Relaxed point defects in Sr9Tl10O14 (C2/m)

Each is one defect in a periodic cell, named by the atoms that it adds and removes. Nearby atoms may have rearranged, and its site needn't be the most stable one. Unless it was free, the lattice is the bulk crystal's, which may come from another functional.

O in place of one Sr atom (O43Sr26Tl30, charge -3, atomic moments summing to 0.9 μB), relaxed in r2SCAN+rVV10:
99
Lattice="0 -10.7172 0 11.6126 -5.3586 0.08 -3.0749 0 15.7874" pbc="T T T"
Sr 0.024 -7.134 0.065
Sr 0.025 -3.579 0.064
O 2.499 -10.711 0.684
O 2.415 -7.108 0.808
O 2.417 -3.599 0.805
Tl 8.764 -14.299 1.077
Tl 8.706 -10.715 1.132
Tl 8.763 -7.128 1.075
Tl 4.925 -10.715 1.536
O 11.18 -14.417 1.607
Tl 4.857 -7.115 1.58
O 11.179 -7.017 1.609
Tl 4.859 -3.6 1.579
O 11.095 -10.716 1.837
Sr 1.893 -8.954 2.445
Sr 1.895 -1.757 2.444
Sr 1.81 -5.357 2.638
O 4.288 -12.509 3.269
O 4.286 -8.916 3.27
O 4.252 -5.356 3.296
Tl 10.593 -5.355 3.394
Tl 10.565 -12.397 3.846
Tl 10.567 -9.026 3.84
Tl 6.757 -12.541 3.995
Tl 6.753 -8.891 3.994
Tl 6.789 -5.359 4.036
O 1.393 -7.3 4.109
O 1.396 -3.415 4.105
O 1.343 -10.717 4.187
Sr 3.743 -10.714 4.954
Sr 3.713 -7.097 5.028
Sr 3.716 -3.614 5.026
O -1.043 -5.35 5.63
O 6.077 -10.717 5.705
O 6.225 -7.15 5.713
O 6.23 -3.567 5.713
Sr 0.749 -8.855 5.98
Sr 0.751 -1.866 5.981
Tl 8.483 -10.715 6.482
Tl 8.8 -14.283 6.607
Tl 8.799 -7.153 6.606
O 3.23 -12.505 6.696
O 3.229 -8.922 6.699
O 3.495 -5.354 6.808
Sr 5.689 -12.529 7.425
Sr 5.688 -8.907 7.425
Sr 5.809 -5.359 7.437
O 0.44 -10.718 7.661
O 0.471 -7.426 7.853
O 0.471 -3.291 7.853
O 8.027 -12.537 8.164
O 8.025 -8.893 8.165
O 8.133 -5.358 8.229
Tl -0.646 -5.359 8.27
Sr 2.728 -10.716 8.451
Sr 2.718 -7.076 8.464
Sr 2.718 -3.636 8.465
O 5.307 -10.719 9.196
O 5.35 -7.153 9.24
O 5.352 -3.565 9.24
Tl -0.28 -8.987 9.31
Tl -0.284 -1.726 9.305
Sr 7.777 -10.715 9.84
Sr 7.783 -14.277 9.881
Sr 7.781 -7.154 9.882
O 2.358 -12.484 10.195
O 2.358 -8.949 10.195
O 2.456 -5.357 10.262
Sr 4.726 -12.503 10.921
Sr 4.726 -8.932 10.921
Sr 4.781 -5.359 10.944
O 7.225 -12.48 11.627
O 7.225 -8.948 11.628
O 7.291 -5.356 11.648
Tl 1.74 -7.11 11.827
Tl 1.735 -3.606 11.825
Tl 1.758 -10.717 11.87
Tl -1.882 -10.719 12.328
Tl -1.935 -7.1 12.369
Tl -1.935 -3.622 12.368
O 4.311 -10.718 12.641
O 4.334 -7.159 12.648
O 4.334 -3.561 12.647
Sr 6.715 -14.269 13.372
Sr 6.693 -10.718 13.391
Sr 6.716 -7.167 13.372
O -2.485 -8.834 14.03
O -2.483 -1.879 14.028
O -2.542 -5.356 14.122
Tl 3.733 -12.514 14.378
Tl 3.733 -8.921 14.381
Tl 3.753 -5.358 14.376
Tl -0.003 -8.878 14.813
Tl -0.004 -1.838 14.811
Tl -0.06 -5.359 14.896
O 6.229 -5.36 15.006
O 6.212 -12.504 15.075
O 6.213 -8.935 15.076
Sr -2.965 -10.717 15.645

O in place of one Tl atom (O43Sr27Tl29, charge -1), loosely relaxed in r2SCAN+rVV10:
99
Lattice="0 -10.7172 0 11.6126 -5.3586 0.08 -3.0749 0 15.7874" pbc="T T T"
Sr 11.491 -5.359 0.196
O 2.299 -10.715 0.817
O 2.355 -7.158 0.8
O 2.348 -3.55 0.799
Tl 8.601 -10.719 1.005
Tl 8.644 -14.287 1.09
Tl 8.649 -7.152 1.084
Tl 4.826 -10.718 1.525
Tl 4.856 -7.168 1.522
Tl 4.848 -3.543 1.521
O 11.043 -14.116 1.645
O 11.045 -7.323 1.645
O 11.087 -10.72 1.752
Sr 1.749 -8.964 2.514
Sr 1.875 -5.356 2.48
Sr 1.746 -1.747 2.518
O 4.289 -12.497 3.236
O 4.281 -8.935 3.23
O 4.304 -5.357 3.25
Tl 10.499 -12.577 3.418
Tl 10.498 -8.862 3.418
Tl 6.889 -12.537 4
Tl 6.882 -8.896 4.006
Tl 6.858 -5.359 4.006
O 0.334 -10.722 4.057
O 1.363 -7.155 4.22
O 1.36 -3.562 4.219
O 1.781 -10.715 4.409
Sr 3.832 -7.157 4.932
Sr 3.827 -3.559 4.933
Sr 4.028 -10.717 4.976
O 6.251 -7.147 5.715
O 6.247 -3.569 5.709
O 6.371 -10.719 5.751
Sr 0.753 -8.957 5.934
Sr 0.767 -5.36 5.937
Sr 0.762 -1.762 5.937
Tl 8.808 -14.301 6.635
Tl 8.815 -10.721 6.639
Tl 8.815 -7.138 6.634
O 3.303 -12.507 6.685
O 3.298 -8.925 6.683
O 3.236 -5.358 6.656
Sr 5.788 -12.521 7.426
Sr 5.784 -8.919 7.426
Sr 5.755 -5.358 7.401
O 0.453 -7.153 7.629
O 0.451 -3.566 7.629
O 0.466 -10.717 7.652
O 8.089 -12.522 8.227
O 8.088 -8.909 8.223
O 8.058 -5.359 8.208
Sr 2.776 -10.717 8.418
Sr 2.758 -7.148 8.42
Sr 2.755 -3.567 8.416
O 5.295 -10.722 9.192
Tl -0.263 -8.928 9.212
O 5.28 -7.14 9.189
Tl -0.263 -5.355 9.212
O 5.275 -3.58 9.191
Tl -0.262 -1.782 9.213
Sr 7.721 -14.305 9.901
Sr 7.735 -10.711 9.888
Sr 7.724 -7.13 9.903
O 2.27 -12.509 10.128
O 2.27 -8.931 10.127
O 2.266 -5.358 10.124
Sr 4.666 -12.509 10.906
Sr 4.666 -8.926 10.902
Sr 4.663 -5.361 10.911
O 7.141 -12.511 11.627
O 7.141 -8.918 11.632
O 7.125 -5.358 11.651
Tl 1.665 -10.719 11.831
Tl 1.676 -7.147 11.829
Tl 1.67 -3.574 11.834
Tl -2.045 -10.717 12.42
Tl -2.024 -7.169 12.354
Tl -2.023 -3.547 12.352
O 4.201 -10.719 12.587
O 4.201 -7.148 12.603
O 4.2 -3.574 12.603
Sr 6.595 -10.721 13.342
Sr 6.588 -14.293 13.389
Sr 6.587 -7.142 13.393
O -2.569 -5.357 13.971
O -2.62 -8.947 14.076
O -2.622 -1.767 14.077
Tl 3.613 -12.503 14.345
Tl 3.614 -8.933 14.345
Tl 3.613 -5.361 14.368
Tl -0.077 -5.354 14.846
Tl -0.145 -8.95 14.874
Tl -0.146 -1.764 14.875
O 6.103 -12.48 15.042
O 6.101 -8.962 15.039
O 6.086 -5.358 15.075
Sr 8.523 -12.463 15.803
Sr 8.519 -8.972 15.802

O in place of one Tl atom (O43Sr27Tl29, charge -3), relaxed in r2SCAN+rVV10:
99
Lattice="0 -10.7172 0 11.6126 -5.3586 0.08 -3.0749 0 15.7874" pbc="T T T"
Sr 11.534 -5.377 0.15
O 2.364 -7.131 0.72
O 2.325 -3.537 0.743
O 2.325 -10.702 0.768
Tl 8.675 -14.306 1.105
Tl 8.661 -10.738 1.071
Tl 8.686 -7.161 1.071
Tl 4.876 -10.721 1.533
Tl 4.883 -7.073 1.541
Tl 4.859 -3.597 1.549
O 11.083 -14.183 1.646
O 11.073 -10.862 1.575
O 11.052 -7.267 1.633
Sr 1.829 -8.931 2.489
Sr 1.773 -5.311 2.451
Sr 1.764 -1.728 2.524
O 4.129 -5.322 3.122
O 4.268 -12.489 3.191
O 4.29 -8.901 3.189
Tl 10.519 -12.519 3.368
Tl 10.33 -8.679 3.595
Tl 6.871 -8.912 4.048
Tl 6.907 -12.587 4.054
Tl 7.981 -5.706 4.147
O 1.359 -7.11 4.182
O 1.402 -3.52 4.234
O 1.584 -10.644 4.265
Sr 3.897 -10.696 4.921
Sr 3.899 -7.09 4.858
O 9.985 -6.729 4.876
Sr 3.894 -3.55 4.888
O 6.331 -10.686 5.734
O 6.278 -7.185 5.666
O 6.291 -3.433 5.783
Sr 0.724 -1.667 5.83
Sr 0.805 -8.93 5.877
Sr 0.807 -5.303 5.902
O 3.296 -8.882 6.647
O 3.295 -5.329 6.618
Tl 8.78 -14.211 6.672
O 3.337 -12.464 6.666
Tl 8.799 -10.65 6.693
Tl 9.292 -7.099 7.096
Sr 5.847 -5.339 7.288
Sr 5.78 -12.45 7.439
Sr 5.808 -8.888 7.387
O 0.484 -7.112 7.599
O 0.49 -3.547 7.624
O 0.483 -10.652 7.655
O 8.089 -12.481 8.266
O 7.998 -9.07 8.328
O 8.031 -5.208 8.266
Sr 2.788 -10.681 8.381
Sr 2.791 -7.108 8.362
Sr 2.801 -3.532 8.355
O 5.254 -10.7 9.23
Tl -0.262 -8.896 9.164
O 5.291 -7.115 9.164
Tl -0.246 -5.317 9.162
O 5.272 -3.549 9.192
Tl -0.161 -1.766 9.296
Sr 7.702 -14.261 9.922
Sr 7.7 -7.13 9.866
Sr 7.709 -10.736 9.951
O 2.324 -12.478 10.101
O 2.307 -8.884 10.104
O 2.301 -5.333 10.091
Sr 4.664 -12.494 10.909
Sr 4.68 -8.907 10.885
Sr 4.682 -5.342 10.861
O 7.125 -5.368 11.64
O 7.116 -12.512 11.694
O 7.134 -8.903 11.655
Tl 1.697 -10.681 11.812
Tl 1.69 -7.122 11.784
Tl 1.698 -3.574 11.804
Tl -2.028 -7.169 12.34
Tl -2.032 -3.546 12.349
Tl -2.035 -10.741 12.372
O 4.197 -10.69 12.589
O 4.203 -7.124 12.585
O 4.196 -3.582 12.592
Sr 6.575 -14.314 13.378
Sr 6.572 -10.715 13.373
Sr 6.588 -7.138 13.376
O -2.609 -9 14.008
O -2.593 -5.363 13.958
O -2.626 -1.787 14.054
Tl 3.637 -12.505 14.379
Tl 3.628 -8.918 14.366
Tl 3.619 -5.366 14.358
Tl -0.087 -5.346 14.847
Tl -0.095 -8.951 14.861
Tl -0.132 -1.783 14.873
O 6.095 -12.518 15.011
O 6.093 -8.934 15.036
O 6.103 -5.374 15.072
Sr 8.538 -12.536 15.743
Sr 8.492 -8.981 15.828

O in place of one Tl atom (O43Sr27Tl29, charge -2, atomic moments summing to 0.8 μB), loosely relaxed in r2SCAN+rVV10:
99
Lattice="0 -10.7172 0 11.6126 -5.3586 0.08 -3.0749 0 15.7874" pbc="T T T"
Sr 11.538 -5.368 0.161
O 2.376 -7.129 0.724
O 2.338 -3.538 0.743
O 2.336 -10.7 0.771
Tl 8.674 -14.292 1.1
Tl 8.651 -10.741 1.053
Tl 8.678 -7.151 1.082
Tl 4.885 -10.72 1.516
Tl 4.889 -7.08 1.53
Tl 4.873 -3.603 1.529
O 11.073 -10.826 1.618
O 11.092 -14.168 1.662
O 11.061 -7.262 1.677
Sr 1.804 -5.319 2.447
Sr 1.845 -8.932 2.49
Sr 1.808 -1.734 2.519
O 4.167 -5.327 3.132
O 4.303 -12.499 3.199
O 4.317 -8.908 3.198
Tl 10.544 -12.526 3.374
Tl 10.385 -8.718 3.551
Tl 6.902 -12.598 4.01
Tl 6.881 -8.946 4.015
O 1.39 -7.114 4.189
Tl 7.757 -5.695 4.174
O 1.391 -3.523 4.221
O 1.58 -10.658 4.267
Sr 3.905 -10.706 4.921
Sr 3.92 -7.094 4.866
Sr 3.899 -3.557 4.888
O 9.894 -6.721 5.048
O 6.36 -10.685 5.735
O 6.33 -7.164 5.697
O 6.333 -3.481 5.767
Sr 0.703 -1.673 5.846
Sr 0.804 -8.934 5.873
Sr 0.802 -5.308 5.893
Tl 8.809 -14.211 6.632
Tl 8.813 -10.726 6.619
O 3.31 -8.882 6.642
O 3.292 -5.33 6.619
O 3.343 -12.476 6.661
Tl 9.078 -7.15 7.056
Sr 5.809 -5.333 7.334
Sr 5.777 -12.463 7.418
Sr 5.789 -8.896 7.393
O 0.489 -7.113 7.594
O 0.485 -3.539 7.612
O 0.495 -10.657 7.654
O 8.089 -12.482 8.246
O 8.076 -5.307 8.25
O 8.068 -8.97 8.284
Sr 2.802 -10.682 8.374
Sr 2.795 -7.114 8.375
Sr 2.796 -3.532 8.357
O 5.297 -10.686 9.21
Tl -0.261 -8.892 9.169
O 5.306 -7.119 9.176
Tl -0.252 -5.321 9.162
O 5.299 -3.558 9.185
Tl -0.184 -1.756 9.234
Sr 7.722 -14.27 9.913
Sr 7.725 -10.716 9.927
Sr 7.696 -7.121 9.956
O 2.298 -12.476 10.082
O 2.294 -8.895 10.098
O 2.282 -5.327 10.087
Sr 4.665 -12.489 10.896
Sr 4.665 -8.905 10.894
Sr 4.663 -5.34 10.877
O 7.13 -12.501 11.649
O 7.11 -5.35 11.646
O 7.123 -8.909 11.651
Tl 1.68 -10.685 11.814
Tl 1.676 -7.125 11.791
Tl 1.68 -3.56 11.805
Tl -2.022 -7.161 12.345
Tl -2.034 -10.725 12.399
Tl -2.027 -3.542 12.366
O 4.194 -10.698 12.579
O 4.193 -7.123 12.593
O 4.193 -3.565 12.584
Sr 6.576 -14.301 13.379
Sr 6.574 -10.71 13.361
Sr 6.574 -7.134 13.395
O -2.616 -8.982 14.026
O -2.595 -5.35 13.969
O -2.637 -1.775 14.064
Tl 3.629 -12.501 14.363
Tl 3.617 -8.924 14.365
Tl 3.614 -5.35 14.365
Tl -0.077 -5.339 14.84
Tl -0.098 -8.942 14.854
Tl -0.134 -1.774 14.866
O 6.102 -12.501 15.022
O 6.093 -8.938 15.045
O 6.105 -5.362 15.082
Sr 8.539 -12.515 15.761
Sr 8.496 -8.963 15.832

Sr in place of one O atom (O41Sr28Tl30, charge +2), loosely relaxed in r2SCAN+rVV10:
99
Lattice="0 -10.7172 0 11.6126 -5.3586 0.08 -3.0749 0 15.7874" pbc="T T T"
O 2.474 -7.116 0.79
O 2.371 -3.549 0.78
Tl 8.795 -14.374 0.87
O 2.413 -10.741 0.86
Sr 8.774 -7.002 1.026
Tl 6.819 -9.336 1.117
Tl 8.793 -11.427 1.282
Tl 4.892 -3.554 1.536
Tl 4.587 -10.928 1.623
Tl 4.82 -6.981 1.551
O 11.23 -14.29 1.726
O 11.047 -7.066 1.676
O 11.145 -10.771 1.752
Sr 1.943 -8.89 2.519
Sr 1.889 -5.335 2.497
Sr 1.777 -1.821 2.528
O 4.314 -8.919 3.242
O 4.161 -12.492 3.266
O 4.277 -5.3 3.275
Tl 10.612 -12.586 3.541
Tl 10.484 -9.01 3.478
Tl 10.58 -5.272 3.483
Tl 6.869 -12.492 4.021
Tl 6.837 -5.306 3.997
O 1.303 -10.691 4.216
Tl 6.835 -8.889 4.177
O 1.403 -7.129 4.234
O 1.256 -3.576 4.222
Sr 3.809 -10.68 4.979
Sr 3.844 -7.112 4.963
Sr 3.807 -3.542 4.97
O 6.222 -10.644 5.718
O 6.26 -7.09 5.71
O 6.244 -3.564 5.653
Sr 0.809 -8.898 6.014
Sr 0.8 -5.342 6.003
Sr 0.771 -1.761 6.008
Tl 8.835 -14.247 6.572
Tl 8.827 -10.661 6.6
Tl 8.822 -7.091 6.575
O 3.235 -12.466 6.663
O 3.25 -8.89 6.673
O 3.25 -5.319 6.67
Sr 5.775 -12.456 7.381
Sr 5.767 -8.878 7.422
Sr 5.774 -5.305 7.392
O 0.47 -10.685 7.678
O 0.469 -7.115 7.683
O 0.472 -3.545 7.677
O 8.099 -12.432 8.13
O 8.1 -8.872 8.149
O 8.103 -5.291 8.135
Sr 2.782 -10.676 8.443
Sr 2.785 -7.092 8.442
Sr 2.785 -3.522 8.443
O 5.318 -10.673 9.159
O 5.331 -7.079 9.162
Tl -0.26 -5.308 9.236
O 5.327 -3.5 9.157
Tl -0.24 -8.886 9.252
Tl -0.237 -1.741 9.256
Sr 7.791 -14.213 9.805
Sr 7.772 -10.653 9.846
Sr 7.805 -7.071 9.802
O 2.31 -12.451 10.15
O 2.307 -8.88 10.141
O 2.306 -5.306 10.147
Sr 4.745 -8.872 10.819
Sr 4.742 -5.276 10.847
Sr 4.73 -12.432 10.878
O 7.227 -12.402 11.623
O 7.239 -8.863 11.596
O 7.257 -5.258 11.572
Tl 1.721 -10.657 11.828
Tl 1.694 -7.057 11.793
Tl 1.711 -3.507 11.826
Tl -1.879 -10.653 12.308
Tl -1.931 -7.056 12.329
Tl -1.913 -3.542 12.335
O 4.351 -7.049 12.506
O 4.319 -10.629 12.56
O 4.319 -3.513 12.6
Sr 6.755 -14.162 13.218
Sr 6.775 -7.1 13.174
Sr 6.655 -10.602 13.401
O -2.506 -8.923 14.028
Tl 3.692 -8.744 14.014
O -2.534 -5.308 14.052
O -2.515 -1.735 14.053
Tl 3.649 -5.227 14.236
Tl 3.711 -12.425 14.305
Tl 0.063 -8.862 14.788
Tl -0.026 -5.286 14.83
Tl -0.028 -1.84 14.797
O 6.287 -12.511 14.962
O 6.158 -8.526 15.026
Sr -2.847 -10.672 15.74
Sr -2.947 -7.139 15.722
Sr 8.523 -8.919 15.821

Sr in place of one O atom (O41Sr28Tl30, charge +4), relaxed in r2SCAN+rVV10:
99
Lattice="0 -10.7172 0 11.6126 -5.3586 0.08 -3.0749 0 15.7874" pbc="T T T"
O 2.453 -10.714 0.689
O 2.481 -7.134 0.7
O 2.485 -3.572 0.701
Tl 8.656 -14.303 1.013
Tl 8.67 -10.717 1.044
Tl 8.658 -7.135 1.013
Tl 4.9 -7.226 1.259
Tl 4.892 -3.504 1.269
Tl 4.921 -10.716 1.382
O 11.16 -14.286 1.75
O 11.187 -10.718 1.748
O 11.159 -7.152 1.749
Sr 1.864 -5.36 2.335
Sr 1.973 -8.937 2.401
Sr 1.971 -1.778 2.402
O 4.391 -12.558 3.127
O 4.391 -8.873 3.132
Tl 10.615 -12.534 3.431
Tl 10.614 -8.9 3.429
Tl 10.602 -5.357 3.435
Tl 6.806 -12.64 3.782
Tl 6.806 -8.798 3.786
O 1.401 -10.72 4.134
O 1.567 -7.122 4.097
Tl 7.099 -5.362 4.09
O 1.569 -3.601 4.096
Sr 3.875 -10.718 4.861
Sr 3.91 -7.254 4.999
Sr 3.908 -3.463 5
O 6.18 -10.718 5.629
O 6.328 -7.126 5.636
O 6.326 -3.592 5.632
Tl 8.426 -10.727 5.785
Sr 1.041 -5.362 5.784
Sr 0.821 -8.933 5.908
Sr 0.819 -1.787 5.906
O 3.36 -5.358 6.55
Tl 8.919 -14.279 6.639
O 3.312 -12.514 6.602
O 3.312 -8.921 6.599
Tl 8.919 -7.163 6.641
Sr 5.865 -12.518 7.398
Sr 5.865 -8.92 7.398
Sr 5.822 -5.359 7.398
O 0.418 -7.084 7.509
O 0.419 -3.637 7.505
O 0.526 -10.718 7.601
Sr -1.293 -5.354 8.005
O 8.273 -12.405 8.179
O 8.273 -9.022 8.183
O 8.142 -5.357 8.178
Sr 2.835 -10.718 8.396
Sr 2.751 -7.131 8.423
Sr 2.747 -3.586 8.425
O 5.346 -7.169 9.149
O 5.345 -3.554 9.148
O 5.323 -10.718 9.153
Tl -0.208 -8.923 9.178
Tl -0.211 -1.783 9.176
Sr 7.804 -14.28 9.859
Sr 7.617 -10.716 9.926
Sr 7.802 -7.149 9.86
O 2.338 -12.512 10.117
O 2.333 -8.923 10.114
O 2.46 -5.358 10.17
Tl 0.209 -5.359 10.638
Sr 4.727 -12.505 10.879
Sr 4.723 -8.934 10.881
Sr 4.783 -5.361 10.872
O 7.171 -12.507 11.636
O 7.168 -8.922 11.636
O 7.23 -5.353 11.618
Tl 1.697 -10.718 11.801
Tl 1.928 -7.367 12.019
Tl 1.927 -3.35 12.022
Tl -1.986 -10.722 12.308
Tl -2.053 -7.19 12.356
Tl -2.055 -3.531 12.355
O 4.248 -7.177 12.609
O 4.249 -3.548 12.607
O 4.235 -10.723 12.66
Sr 6.64 -14.298 13.356
Sr 6.642 -10.718 13.378
Sr 6.641 -7.137 13.356
O -2.562 -5.358 14.039
O -2.566 -1.78 14.046
O -2.566 -8.938 14.051
Tl 3.724 -12.461 14.4
Tl 3.728 -8.978 14.4
Tl 3.682 -5.356 14.366
Tl -0.088 -8.963 14.698
Tl -0.083 -5.36 14.674
Tl -0.08 -1.751 14.698
O 6.161 -12.507 15.079
O 6.165 -8.932 15.077
O 6.151 -5.361 15.068
Sr -3.048 -10.718 15.745
Sr -3.048 -7.159 15.728
Sr -3.046 -3.56 15.727

Sr in place of one O atom (O41Sr28Tl30, charge -2), relaxed in r2SCAN+rVV10:
99
Lattice="0 -10.7172 0 11.6126 -5.3586 0.08 -3.0749 0 15.7874" pbc="T T T"
O 2.33 -7.167 0.699
O 2.802 -10.744 0.849
O 2.446 -3.59 0.771
Tl 8.098 -13.29 1.014
Tl 8.677 -10.373 1.047
O -0.177 -1.418 1.04
Sr 9.711 -5.278 1.274
O 11.343 -14.338 1.388
Tl 5.135 -7.191 1.545
Tl 5.059 -10.74 1.615
O 11.201 -10.74 1.629
Tl 4.874 -3.62 1.594
Tl 8.266 -7.745 2.247
Sr 1.921 -8.972 2.441
Sr 1.907 -5.401 2.413
Sr 1.793 -1.774 2.458
Tl 10.537 -12.706 3.267
O 4.3 -12.533 3.292
O 4.339 -5.377 3.278
O 4.329 -8.966 3.371
Tl 10.438 -9.39 3.698
Tl 6.815 -5.32 4.01
Tl 6.812 -12.535 4.1
O 1.36 -7.205 4.172
O 1.424 -3.607 4.203
O 1.352 -10.778 4.278
Tl 6.656 -9.018 4.25
Tl 10.186 -5.583 4.306
Sr 3.749 -10.762 4.969
Sr 3.795 -7.158 4.951
Sr 3.813 -3.587 4.957
O 6.12 -10.704 5.801
O 6.176 -7.129 5.768
O 6.173 -3.523 5.822
Sr 0.752 -8.965 5.938
Sr 0.783 -5.412 5.932
Sr 0.813 -1.868 5.975
Tl 8.725 -14.246 6.618
Tl 8.759 -10.739 6.635
O 3.2 -12.536 6.715
O 3.19 -8.935 6.689
Tl 8.735 -7.17 6.663
O 3.203 -5.383 6.687
Sr 5.687 -5.35 7.424
Sr 5.677 -12.49 7.456
Sr 5.66 -8.917 7.469
O 0.421 -10.747 7.637
O 0.417 -7.169 7.625
O 0.428 -3.634 7.636
O 7.991 -12.457 8.232
O 8.012 -8.915 8.183
O 8.01 -5.361 8.174
Sr 2.7 -10.72 8.449
Sr 2.696 -7.159 8.467
Sr 2.712 -3.606 8.467
O 5.209 -10.694 9.196
Tl -0.318 -8.939 9.199
O 5.206 -7.138 9.194
Tl -0.326 -5.379 9.205
O 5.216 -3.587 9.19
Tl -0.295 -1.805 9.224
Sr 7.684 -14.274 9.836
Sr 7.69 -10.695 9.886
Sr 7.675 -7.138 9.86
O 2.197 -12.506 10.12
O 2.205 -8.952 10.152
O 2.237 -5.387 10.174
Sr 4.617 -12.502 10.855
Sr 4.617 -8.926 10.92
Sr 4.643 -5.374 10.929
O 7.073 -12.516 11.515
O 7.078 -8.886 11.558
O 7.118 -5.372 11.559
Tl 1.644 -10.701 11.857
Tl 1.691 -3.617 11.907
Tl 1.721 -7.099 11.965
Tl -1.983 -10.692 12.083
Tl -1.958 -7.098 12.245
Tl -1.954 -3.596 12.249
O 4.156 -10.735 12.547
O 4.175 -3.544 12.536
O 4.285 -7.164 12.607
Sr 6.613 -14.253 13.21
Sr 6.614 -10.725 13.257
Sr 6.699 -7.184 13.299
O -2.617 -8.857 13.713
O -2.456 -1.762 13.779
O -2.616 -5.298 13.889
Tl 3.649 -12.425 14.192
Tl 3.819 -8.817 14.456
Tl 3.737 -5.328 14.494
O 6.146 -12.541 14.784
Tl -0.036 -5.393 14.8
Tl 0.232 -2 14.843
O 6.213 -8.969 14.862
Tl 0.415 -8.688 14.925
Sr -2.237 -10.598 15.355
Sr 8.527 -12.475 15.669
Sr 8.538 -8.855 15.77

Sr in place of one O atom (O41Sr28Tl30, charge -4), relaxed in r2SCAN+rVV10:
99
Lattice="0 -10.7172 0 11.6126 -5.3586 0.08 -3.0749 0 15.7874" pbc="T T T"
O 2.453 -7.071 0.683
O 2.326 -3.552 0.747
O 2.795 -10.756 0.809
Tl 8.051 -13.5 0.864
Tl 8.641 -10.572 1.105
O -0.035 -8.997 1.189
O 11.366 -6.793 1.23
O 11.162 -10.814 1.551
Tl 5.093 -10.661 1.591
Tl 4.948 -7.078 1.576
Tl 4.892 -3.564 1.627
Tl 8.252 -7.694 1.69
Sr 9.934 -5.062 1.793
Sr 1.995 -8.936 2.449
Sr 1.825 -5.336 2.432
Sr 1.801 -1.742 2.497
O 4.177 -5.392 3.207
O 4.384 -12.496 3.309
Tl 10.495 -12.506 3.356
O 4.346 -8.921 3.37
Tl 10.215 -9.374 3.729
Tl 7.072 -5.001 3.707
Tl 6.903 -12.431 4.025
O 1.582 -10.7 4.249
Tl 6.744 -8.852 4.167
O 1.349 -7.172 4.181
O 1.541 -3.591 4.238
Tl 9.848 -6.418 4.463
Sr 3.806 -7.131 4.949
Sr 3.923 -3.605 4.918
Sr 3.887 -10.726 4.971
O 6.27 -10.681 5.846
Sr 0.736 -9.007 5.838
O 6.323 -3.556 5.826
O 6.113 -7.225 5.858
Sr 0.795 -5.365 5.893
Sr 0.929 -1.829 5.909
Tl 8.754 -14.363 6.554
O 3.312 -12.532 6.714
Tl 8.761 -10.778 6.671
O 3.201 -8.933 6.699
O 3.235 -5.361 6.689
Tl 8.543 -7.254 6.802
Sr 5.753 -12.509 7.434
Sr 5.711 -5.374 7.408
Sr 5.649 -8.954 7.497
O 0.446 -10.738 7.603
O 0.429 -7.167 7.58
O 0.467 -3.594 7.615
O 8.025 -12.471 8.286
O 7.972 -8.916 8.312
O 8.003 -5.392 8.255
Sr 2.715 -10.723 8.418
Sr 2.698 -7.155 8.432
Sr 2.744 -3.594 8.441
Tl -0.32 -8.929 9.132
Tl -0.33 -1.798 9.13
O 5.221 -10.724 9.207
O 5.193 -7.135 9.223
Tl -0.317 -5.366 9.163
O 5.234 -3.598 9.188
Sr 7.683 -14.284 9.858
Sr 7.689 -10.71 9.925
Sr 7.629 -7.135 9.951
O 2.209 -12.496 10.101
O 2.21 -8.953 10.113
O 2.232 -5.376 10.15
Sr 4.625 -12.505 10.836
Sr 4.599 -8.936 10.911
Sr 4.608 -5.362 10.954
O 7.067 -12.529 11.55
O 7.034 -8.889 11.597
O 7.059 -5.361 11.616
Tl 1.619 -10.71 11.8
Tl 1.724 -7.109 11.945
Tl 1.684 -3.587 11.876
Tl -2.036 -10.723 12.103
Tl -1.99 -7.099 12.227
Tl -1.996 -3.573 12.279
O 4.133 -10.747 12.522
O 4.153 -3.498 12.517
O 4.218 -7.192 12.582
Sr 6.57 -14.256 13.27
Sr 6.586 -10.714 13.275
Sr 6.595 -7.179 13.353
O -2.6 -8.896 13.689
O -2.579 -1.791 13.789
O -2.63 -5.29 13.857
Tl 3.597 -12.431 14.154
Tl 3.735 -8.851 14.441
O 6.196 -12.498 14.806
Tl 3.779 -5.432 14.799
Tl -0.018 -5.298 14.811
O 6.124 -8.979 14.87
Tl 0.361 -8.705 14.882
Tl 0.249 -1.971 14.937
Sr -2.318 -10.658 15.376
Sr -3.027 -7.124 15.558
Sr 8.45 -8.855 15.806
